Relaxed structures: CdSe/Cd0.625Mg0.375Se0.875Te0.125 on InP(001)

Each layer is strained to the substrate's lattice, and an alloy is one quasirandom cell.

Bulk Cd0.625Mg0.375Se0.875Te0.125, strained in its (001) plane (10 Cd, 6 Mg, 14 Se and 2 Te atoms), relaxed in r2SCAN+rVV10:
32
Lattice="8.3226 0 0 0 8.3226 0 0 0 12.7999" pbc="T T T"
Cd 0.016 4.182 0.842
Cd 4.141 4.182 0.842
Cd 0.015 8.306 0.88
Cd 4.144 8.306 0.877
Se 2.081 4.161 2.506
Se 6.237 4.218 2.452
Se 2.083 8.312 2.506
Se 6.237 8.254 2.454
Mg 2.084 2.063 3.98
Cd 6.22 2.068 3.987
Mg 2.085 6.246 4
Mg 6.223 6.245 4.018
Se 0.048 2.024 5.51
Se 4.152 6.3 5.536
Se 8.321 6.301 5.467
Se 4.095 2.017 5.572
Mg 4.157 4.163 6.922
Cd 0.033 4.174 7.012
Cd 0.013 8.31 7.212
Mg 4.151 8.315 7.172
Se 6.188 0 8.739
Te 6.198 4.156 8.734
Te 2.155 4.216 8.78
Se 2.141 8.273 8.781
Cd 2.091 2.007 10.441
Cd 6.247 1.997 10.467
Cd 6.234 6.321 10.466
Mg 2.079 6.359 10.465
Se 0.048 6.268 12.012
Se 4.101 6.266 12.02
Se 0.013 2.06 12.069
Se 4.163 2.061 12.079

A superlattice of the two layers (39 Cd, 9 Mg, 46 Se and 2 Te atoms), relaxed in r2SCAN:
96
Lattice="8.3226 0 0 0 8.3226 0 0 0 38.4932" pbc="T T T"
Cd 0.005 8.31 0.749
Cd 4.157 8.31 0.745
Cd 0.005 4.173 0.763
Cd 4.156 4.174 0.758
Se 2.081 4.168 2.384
Se 6.241 4.164 2.369
Se 2.081 8.315 2.374
Se 6.241 8.32 2.36
Cd 2.08 2.077 3.987
Cd 6.241 2.078 3.983
Cd 2.08 6.244 4.003
Cd 6.241 6.244 3.989
Se 4.162 2.08 5.604
Se 8.32 2.08 5.605
Se 4.165 6.242 5.612
Se 8.317 6.242 5.612
Cd 4.162 0.002 7.226
Cd 8.321 0.002 7.227
Cd 4.162 4.159 7.226
Cd 8.321 4.159 7.227
Se 2.081 0 8.844
Se 6.241 0 8.845
Se 2.081 4.161 8.845
Se 6.241 4.161 8.846
Cd 2.081 2.079 10.463
Cd 6.241 2.079 10.463
Cd 2.081 6.242 10.464
Cd 6.24 6.242 10.464
Se 4.161 2.078 12.082
Se 8.322 2.078 12.078
Se -0.001 6.243 12.08
Se 4.161 6.243 12.084
Cd 4.162 0 13.704
Cd 8.32 0.001 13.699
Cd 4.163 4.159 13.697
Cd 8.32 4.159 13.693
Se 2.077 0.004 15.317
Se 6.243 0.002 15.324
Se 2.078 4.154 15.307
Se 6.243 4.157 15.315
Cd 2.075 2.083 16.937
Cd 6.246 2.084 16.942
Cd 2.073 6.235 16.919
Cd 6.245 6.236 16.933
Se 4.152 6.229 18.532
Se 0.002 2.09 18.567
Se 4.158 2.09 18.55
Se 0.005 6.23 18.55
Cd 4.146 8.315 20.136
Cd 0.012 4.167 20.194
Cd 4.146 4.167 20.172
Cd 0.011 8.316 20.161
Se 6.229 8.261 21.741
Se 2.09 4.158 21.836
Se 6.23 4.21 21.794
Se 2.091 8.318 21.782
Mg 2.101 2.052 23.286
Cd 6.217 2.053 23.314
Mg 2.101 6.262 23.295
Mg 6.218 6.261 23.317
Se 0.005 6.302 24.75
Se 0.063 2.017 24.811
Se 4.154 6.299 24.84
Se 4.09 2.011 24.897
Mg 4.142 4.168 26.235
Cd 0.038 4.178 26.306
Cd 0.016 8.3 26.509
Mg 4.145 8.301 26.482
Te 6.197 4.152 28.029
Se 6.185 8.316 28.032
Te 2.147 4.235 28.095
Se 2.14 8.27 28.086
Cd 2.091 2.011 29.739
Cd 6.241 1.99 29.764
Cd 6.227 6.317 29.764
Mg 2.078 6.379 29.788
Se 0.043 6.28 31.314
Se 4.101 6.279 31.333
Se 0.01 2.048 31.367
Se 4.16 2.049 31.387
Cd 0.018 4.18 32.926
Cd 4.139 4.181 32.939
Cd 0.017 8.307 33.003
Cd 4.143 8.307 33.014
Se 6.244 4.227 34.532
Se 2.074 4.167 34.596
Se 6.245 8.256 34.592
Se 2.076 8.318 34.651
Mg 2.074 2.095 36.096
Cd 6.24 2.097 36.095
Mg 2.075 6.227 36.118
Mg 6.243 6.223 36.128
Se 0.05 2.089 37.649
Se 4.104 2.089 37.643
Se 4.158 6.233 37.602
Se 8.322 6.233 37.609
